Relaxed crystal structures

Bi14MoO24 (P1), relaxed in r2SCAN:
{"group": "P1", "cell": {"a": 8.767, "b": 8.793, "c": 10.585, "alpha": 65.77, "beta": 65.8, "gamma": 89.85}, "sites": [["Bi", "1a", 0, 0, 0], ["Bi", "1a", 0.0249, 0.4947, 0.6617], ["Bi", "1a", 0.1157, 0.9342, 0.3539], ["Bi", "1a", 0.1979, 0.4081, 0.9973], ["Bi", "1a", 0.25, 0.8349, 0.6611], ["Bi", "1a", 0.3368, 0.339, 0.3229], ["Bi", "1a", 0.4061, 0.8055, 0.0034], ["Bi", "1a", 0.5345, 0.7504, 0.318], ["Bi", "1a", 0.5992, 0.2128, -0.0007], ["Bi", "1a", 0.6788, 0.7156, 0.6681], ["Bi", "1a", 0.745, 0.1459, 0.3212], ["Bi", "1a", 0.8145, 0.6225, 0.9784], ["Bi", "1a", 0.9042, 0.0591, 0.6675], ["Bi", "1a", 0.942, 0.5545, 0.3175], ["Mo", "1a", 0.4839, 0.3031, 0.6315], ["O", "1a", 0.0099, 0.8743, 0.8229], ["O", "1a", 0.0727, 0.5807, 0.816], ["O", "1a", 0.0896, 0.399, 0.4183], ["O", "1a", 0.1386, 0.7688, 0.1698], ["O", "1a", 0.1646, 0.0316, 0.5088], ["O", "1a", 0.226, 0.7328, 0.5081], ["O", "1a", 0.2713, 0.209, 0.6973], ["O", "1a", 0.2882, 0.2733, 0.1709], ["O", "1a", 0.3545, 0.6484, 0.9067], ["O", "1a", 0.4717, 0.9462, 0.1619], ["O", "1a", 0.4674, 0.6065, 0.1565], ["O", "1a", 0.4873, 0.4663, 0.6887], ["O", "1a", 0.581, 0.3951, 0.4268], ["O", "1a", 0.5886, 0.9032, 0.4164], ["O", "1a", 0.5984, 0.1497, 0.7002], ["O", "1a", 0.645, 0.2733, 0.1527], ["O", "1a", 0.711, 0.8171, 0.8247], ["O", "1a", 0.769, 0.516, 0.8177], ["O", "1a", 0.7994, 0.7841, 0.1472], ["O", "1a", 0.8468, 0.1549, 0.9057], ["O", "1a", 0.8663, 0.9766, 0.5079], ["O", "1a", 0.9229, 0.6742, 0.5084], ["O", "1a", 0.9603, 0.0917, 0.1755], ["O", "1a", 0.9832, 0.4619, 0.1449]]}
